Relaxed structures from a DFT study of the reaction NH3(g) + CH3* → NH2* + CH4(g) (exchange with a surface group; the molecule's H atom bonds to the surface group's C atom, and the rest of the molecule stays on the surface) at a surface In atom next to Ga on otherwise H-covered GaN(0001)

They can include metastable forms and reference structures, such as a clean host or a free molecule. Learned potentials proposed many of the starting structures, and made any amorphous part.

A slab (B3CF9Ga47H23InN49), relaxed in r2SCAN+rVV10 with the first 45 atoms held:
133
Lattice="11.0051 0 0 -5.5026 9.5307 0 0 0 27.5" pbc="T T F"
F 3.091 1.156 6
F 8.459 2.099 6
F -0.544 3.099 6
F -2.412 4.332 6
F 2.956 5.276 6
F 4.958 6.276 6
F 3.091 7.509 6
F -2.546 8.453 6
F -0.544 9.453 6
B 3.668 0 6.457
B -1.834 3.177 6.457
B 3.668 6.354 6.457
H 9.171 0 6.987
H 0.917 1.588 6.987
H 6.42 1.588 6.987
H 3.668 3.177 6.987
H 0.917 4.765 6.987
H 6.42 4.765 6.987
H -1.834 6.354 6.987
H -4.585 7.942 6.987
H 0.917 7.942 6.987
N 3.668 0 7.997
N 9.171 0 7.997
N 0.917 1.588 7.997
N 6.42 1.588 7.997
N -1.834 3.177 7.997
N 3.668 3.177 7.997
N 0.917 4.765 7.997
N 6.42 4.765 7.997
N -1.834 6.354 7.997
N 3.668 6.354 7.997
N -4.585 7.942 7.997
N 0.917 7.942 7.997
Ga 1.834 0 8.635
Ga 7.337 0 8.635
Ga -0.917 1.588 8.635
Ga 4.586 1.588 8.635
Ga 1.834 3.177 8.635
Ga 7.337 3.177 8.635
Ga -0.917 4.765 8.635
Ga 4.585 4.765 8.635
Ga -3.668 6.354 8.635
Ga 1.834 6.354 8.635
Ga -0.917 7.942 8.635
Ga 4.585 7.942 8.635
N 1.83 0.001 10.575
N 7.335 0.001 10.565
N -0.913 1.586 10.58
N 4.586 1.596 10.578
N 1.837 3.176 10.569
N 7.332 3.175 10.581
N -0.915 4.768 10.58
N 4.586 4.759 10.584
N -3.669 6.354 10.565
N 1.83 6.353 10.58
N -0.914 7.939 10.575
N 4.588 7.945 10.58
Ga 3.669 0.002 11.22
Ga 9.169 0.001 11.219
Ga 0.921 1.588 11.229
Ga 6.414 1.587 11.23
Ga -1.835 3.177 11.222
Ga 3.668 3.174 11.243
Ga 0.919 4.763 11.225
Ga 6.419 4.767 11.224
Ga -1.834 6.357 11.222
Ga 3.669 6.353 11.225
Ga -4.582 7.944 11.224
Ga 0.915 7.943 11.224
N 3.67 0 13.166
N 9.164 0.002 13.153
N 0.924 1.589 13.165
N 6.415 1.579 13.166
N 3.663 3.171 13.188
N 9.17 3.176 13.191
N 0.919 4.76 13.163
N 6.423 4.771 13.161
N -1.84 6.359 13.155
N 3.669 6.356 13.192
N -4.576 7.941 13.158
N 0.917 7.948 13.159
Ga 1.835 0 13.819
Ga -0.9 1.561 13.795
Ga 4.587 1.586 13.846
Ga 7.302 3.172 13.795
Ga 4.601 4.742 13.815
Ga -0.907 4.795 13.792
Ga -3.666 6.357 13.838
Ga 1.803 6.357 13.796
Ga -0.914 7.938 13.813
Ga 4.607 7.974 13.79
Ga 1.834 9.528 13.84
Ga 1.829 3.175 13.863
N -0.902 7.907 15.742
N 4.634 1.519 15.774
N 10.078 1.559 15.762
N 1.735 3.177 15.768
N 7.308 3.175 15.762
N -0.928 4.79 15.759
N 4.65 4.828 15.767
N -3.654 6.369 15.753
N 1.812 6.351 15.764
N 4.606 7.992 15.754
N -3.676 9.529 15.752
N 1.851 9.511 15.754
Ga 9.165 3.175 16.023
Ga 3.672 6.393 16.02
Ga -1.83 9.489 16.282
Ga 6.448 1.543 16.484
Ga 0.902 1.578 16.48
Ga 0.893 4.756 16.507
Ga 6.464 4.811 16.505
Ga -1.849 6.365 16.48
Ga -4.567 7.937 16.484
Ga 0.916 7.957 16.484
Ga 3.641 9.528 16.516
In 3.654 3.178 16.767
H 0.934 1.525 18.046
H -1.833 6.401 18.046
H -4.56 7.951 18.045
H 0.877 7.963 18.045
H 6.431 1.557 18.05
H 0.891 4.795 18.062
H 6.455 4.756 18.059
H 3.667 9.522 18.068
N -1.844 9.422 18.332
H -1.746 8.451 18.63
H 2.782 0.252 18.705
H 4.43 0.426 18.727
C 3.672 3.281 18.924
H 3.607 4.328 19.221
H 2.81 2.759 19.337
H 4.601 2.873 19.321

A slab (B3F9Ga47H19InN49), relaxed in r2SCAN+rVV10 with the first 45 atoms held:
128
Lattice="11.0051 0 0 -5.5026 9.5307 0 0 0 27.5" pbc="T T F"
F 3.091 1.156 6
F 8.459 2.099 6
F -0.544 3.099 6
F -2.412 4.332 6
F 2.956 5.276 6
F 4.958 6.276 6
F 3.091 7.509 6
F -2.546 8.453 6
F -0.544 9.453 6
B 3.668 0 6.457
B -1.834 3.177 6.457
B 3.668 6.354 6.457
H 9.171 0 6.987
H 0.917 1.588 6.987
H 6.42 1.588 6.987
H 3.668 3.177 6.987
H 0.917 4.765 6.987
H 6.42 4.765 6.987
H -1.834 6.354 6.987
H -4.585 7.942 6.987
H 0.917 7.942 6.987
N 3.668 0 7.997
N 9.171 0 7.997
N 0.917 1.588 7.997
N 6.42 1.588 7.997
N -1.834 3.177 7.997
N 3.668 3.177 7.997
N 0.917 4.765 7.997
N 6.42 4.765 7.997
N -1.834 6.354 7.997
N 3.668 6.354 7.997
N -4.585 7.942 7.997
N 0.917 7.942 7.997
Ga 1.834 0 8.635
Ga 7.337 0 8.635
Ga -0.917 1.588 8.635
Ga 4.586 1.588 8.635
Ga 1.834 3.177 8.635
Ga 7.337 3.177 8.635
Ga -0.917 4.765 8.635
Ga 4.585 4.765 8.635
Ga -3.668 6.354 8.635
Ga 1.834 6.354 8.635
Ga -0.917 7.942 8.635
Ga 4.585 7.942 8.635
N -0.916 1.586 10.58
N 4.587 1.595 10.579
N 1.833 3.177 10.568
N 7.335 3.187 10.576
N -0.914 4.776 10.583
N 4.586 4.762 10.584
N -3.666 6.354 10.571
N 1.831 6.356 10.587
N -0.915 7.934 10.572
N 4.59 7.94 10.582
N -3.678 9.529 10.572
N 1.835 9.521 10.56
Ga 0.919 1.584 11.226
Ga 6.431 1.587 11.202
Ga -1.831 3.183 11.219
Ga 3.666 3.179 11.233
Ga 0.918 4.766 11.228
Ga 6.416 4.772 11.232
Ga -1.834 6.362 11.241
Ga 3.668 6.352 11.234
Ga -4.581 7.943 11.234
Ga 0.907 7.942 11.236
Ga -1.839 9.522 11.208
Ga 3.668 9.526 11.215
N 6.455 1.579 13.121
N -1.844 9.518 13.145
N 3.665 9.52 13.147
N 0.919 1.585 13.16
N -1.829 3.189 13.185
N 3.657 3.172 13.179
N 0.92 4.762 13.167
N 6.41 4.776 13.177
N 3.669 6.349 13.212
N -1.838 6.371 13.182
N -4.573 7.941 13.17
N 0.897 7.948 13.176
Ga 4.619 1.566 13.739
Ga 1.837 0.003 13.835
Ga 10.094 1.56 13.778
Ga 1.817 3.168 13.846
Ga 7.309 3.176 13.782
Ga 4.591 4.732 13.834
Ga -0.904 4.805 13.807
Ga 1.797 6.361 13.809
Ga 4.611 7.969 13.803
Ga 1.839 9.523 13.832
Ga -3.667 6.359 13.863
Ga -0.931 7.96 13.872
N 4.729 1.486 15.609
N 10.046 1.558 15.73
N 7.321 3.194 15.742
N 1.865 9.496 15.744
N 1.821 0.018 15.768
N 1.707 3.162 15.768
N -0.917 4.808 15.778
N 4.614 4.79 15.847
N -3.664 6.362 15.779
N 1.8 6.358 15.773
N -0.939 7.96 15.83
N 4.612 7.973 15.765
Ga -1.832 3.19 16.016
Ga 3.655 6.391 16.053
Ga 3.666 0.067 16.365
Ga 6.479 1.545 16.427
Ga 0.84 1.565 16.485
Ga 0.901 4.764 16.52
Ga 6.472 4.798 16.532
Ga -1.859 6.381 16.542
Ga -4.558 7.945 16.511
Ga 0.907 7.974 16.52
Ga 3.642 9.52 16.512
In 3.651 3.009 16.592
N 3.548 1.231 18.023
H 0.741 1.589 18.04
H 6.414 1.62 17.988
H 9.18 0.006 18.061
H 6.436 4.699 18.085
H 0.983 4.765 18.076
H -1.848 6.329 18.094
H -4.574 7.962 18.066
H 0.946 7.966 18.074
H 2.746 1.119 18.636
H 4.392 1.192 18.592
